Relaxed structures: Fm-3m NaI(100) on P63mc BeO(11-20)

1 cell of NaI(100) on 1 of BeO(11-20), with [01-1] along [0001]; the film is strained by +3.2% and −3.2% in the plane and +0.3% along its normal. The learned potential PET-MAD placed the film on the substrate, for up to three pairs of terminations. DFT then relaxed up to 6 Å on each side of the interface, with the rest of the substrate held and the rest of the film rigid, and the same atoms of each slab alone.

The interface (24 Be, 6 I, 6 Na and 24 O atoms), relaxed in r2SCAN+rVV10:
60
Lattice="4.3662 0 0 0 4.657 0 0 0 48" pbc="T T F"
O 2.756 0.756 7.278
O 0.573 3.904 7.278
Be 4.259 0.61 7.459
Be 2.075 4.052 7.459
Be 2.186 1.57 8.542
Be 0.002 3.09 8.542
O 0.538 1.551 8.574
O 2.72 3.108 8.573
O 2.716 0.781 9.931
Be 4.362 0.772 9.947
O 0.533 3.877 9.932
Be 2.179 3.886 9.947
O 0.533 1.552 11.269
Be 2.183 1.552 11.269
Be 0 3.105 11.269
O 2.716 3.105 11.269
Be 0 0.776 12.613
O 2.716 0.776 12.613
O 0.533 3.881 12.613
Be 2.183 3.881 12.613
O 0.533 1.552 13.958
Be 2.183 1.552 13.958
Be 0 3.105 13.958
O 2.716 3.105 13.958
Be 0 0.776 15.302
O 2.716 0.776 15.302
O 0.533 3.881 15.302
Be 2.183 3.881 15.302
O 0.533 1.552 16.646
Be 2.183 1.552 16.646
Be 0 3.105 16.646
O 2.716 3.105 16.646
O 2.715 0.773 17.99
Be 4.364 0.776 17.996
O 0.533 3.881 17.985
Be 2.183 3.878 17.992
O 0.527 1.546 19.338
Be 2.179 1.546 19.329
O 2.713 3.1 19.322
Be 4.361 3.1 19.307
O 2.711 0.756 20.701
Be 4.361 0.759 20.738
O 0.535 3.881 20.68
Be 2.183 3.874 20.723
Be 4.25 2.938 21.767
Be 2.082 1.663 21.871
O 0.557 1.587 22.006
O 2.756 3.041 21.957
I 2.331 0.126 24.789
Na 0.146 2.345 24.841
Na 2.297 0.113 27.989
I 0.116 2.443 27.993
I 2.289 0.093 31.187
Na 0.106 2.422 31.187
Na 2.289 0.093 34.387
I 0.106 2.422 34.387
I 2.291 0.094 37.544
Na 0.118 2.426 37.612
Na 2.299 0.092 40.645
I 0.114 2.42 40.823

The strained slab of Fm-3m NaI(100) alone (6 I and 6 Na atoms), relaxed in r2SCAN+rVV10:
12
Lattice="4.3662 0 0 0 4.657 0 0 0 30.24" pbc="T T F"
I 2.266 0.03 7.088
Na 0.085 2.357 7.261
Na 2.259 0.031 10.288
I 0.075 2.361 10.359
I 2.258 0.032 13.516
Na 0.074 2.36 13.516
Na 2.258 0.032 16.716
I 0.074 2.36 16.716
I 2.26 0.032 19.874
Na 0.086 2.364 19.941
Na 2.268 0.031 22.974
I 0.083 2.358 23.152
